Relaxed structures: K2Na2CuPdS4

In K2Na2CuPdS4, every Na atom was replaced by Li or Ag. Each began in the structure of K2Na2CuPdS4, and the atoms and the lattice relaxed within its symmetry.

K2Li2CuPdS4 (Cm), relaxed in PBEsol:
{"group": "Cm", "cell": {"a": 8.821, "b": 3.489, "c": 13.704, "beta": 92.47}, "sites": [["Cu", "2a", 0.1693, 0, 0.3154], ["K", "2a", 0.14, 0, 0.028], ["K", "2a", 0.3762, 0.5, 0.5329], ["Li", "2a", 0.0459, 0.5, 0.7537], ["Li", "2a", 0.4464, 0, 0.249], ["Pd", "2a", 0.329, 0.5, 0.8096], ["S", "2a", 0.0812, 0.5, 0.405], ["S", "2a", 0.2453, 0, 0.7044], ["S", "2a", 0.246, 0.5, 0.2134], ["S", "2a", 0.4207, 0, 0.9071]]}

K2Ag2CuPdS4 (Cm), unstable to distortion according to a learned potential, relaxed in PBEsol (doubtful: the cell's symmetry or starting geometry may have kept it from a lower structure):
{"group": "Cm", "cell": {"a": 11.153, "b": 3.485, "c": 10.095, "beta": 91.38}, "sites": [["Ag", "2a", 0.0558, 0.5, 0.7071], ["Ag", "2a", 0.4355, 0, 0.21], ["Cu", "2a", 0.1452, 0, 0.3303], ["K", "2a", 0.1619, 0, 0.0028], ["K", "2a", 0.3451, 0.5, 0.5061], ["Pd", "2a", 0.3521, 0.5, 0.8299], ["S", "2a", 0.0598, 0.5, 0.4398], ["S", "2a", 0.2456, 0, 0.7199], ["S", "2a", 0.2516, 0.5, 0.2299], ["S", "2a", 0.4473, 0, 0.9428]]}

K2Ag2CuPdS4 (Cm), held on the lattice of K2Na2CuPdS4, relaxed in r2SCAN (doubtful: a control may not isolate what it is meant to, or may not be quite as described):
{"group": "Cm", "cell": {"a": 11.183, "b": 3.554, "c": 11.172, "beta": 90.85}, "sites": [["Ag", "2a", 0.0798, 0.5, 0.7546], ["Ag", "2a", 0.4194, 0, 0.2466], ["Cu", "2a", 0.1496, 0, 0.3184], ["K", "2a", 0.1605, 0, 0.0059], ["K", "2a", 0.3458, 0.5, 0.5048], ["Pd", "2a", 0.3451, 0.5, 0.8178], ["S", "2a", 0.064, 0.5, 0.4183], ["S", "2a", 0.248, 0, 0.709], ["S", "2a", 0.2517, 0.5, 0.2193], ["S", "2a", 0.436, 0, 0.9238]]}

K2Ag2CuPdS4 (Cm), held on the lattice of K2Na2CuPdS4, relaxed in PBEsol (doubtful: a control may not isolate what it is meant to, or may not be quite as described):
{"group": "Cm", "cell": {"a": 11.084, "b": 3.531, "c": 11.115, "beta": 91.04}, "sites": [["Ag", "2a", 0.0777, 0.5, 0.7591], ["Ag", "2a", 0.4191, 0, 0.2558], ["Cu", "2a", 0.1579, 0, 0.3169], ["K", "2a", 0.154, 0, 0.008], ["K", "2a", 0.3549, 0.5, 0.5096], ["Pd", "2a", 0.3372, 0.5, 0.8137], ["S", "2a", 0.0724, 0.5, 0.4152], ["S", "2a", 0.2399, 0, 0.7051], ["S", "2a", 0.2583, 0.5, 0.217], ["S", "2a", 0.4285, 0, 0.9181]]}
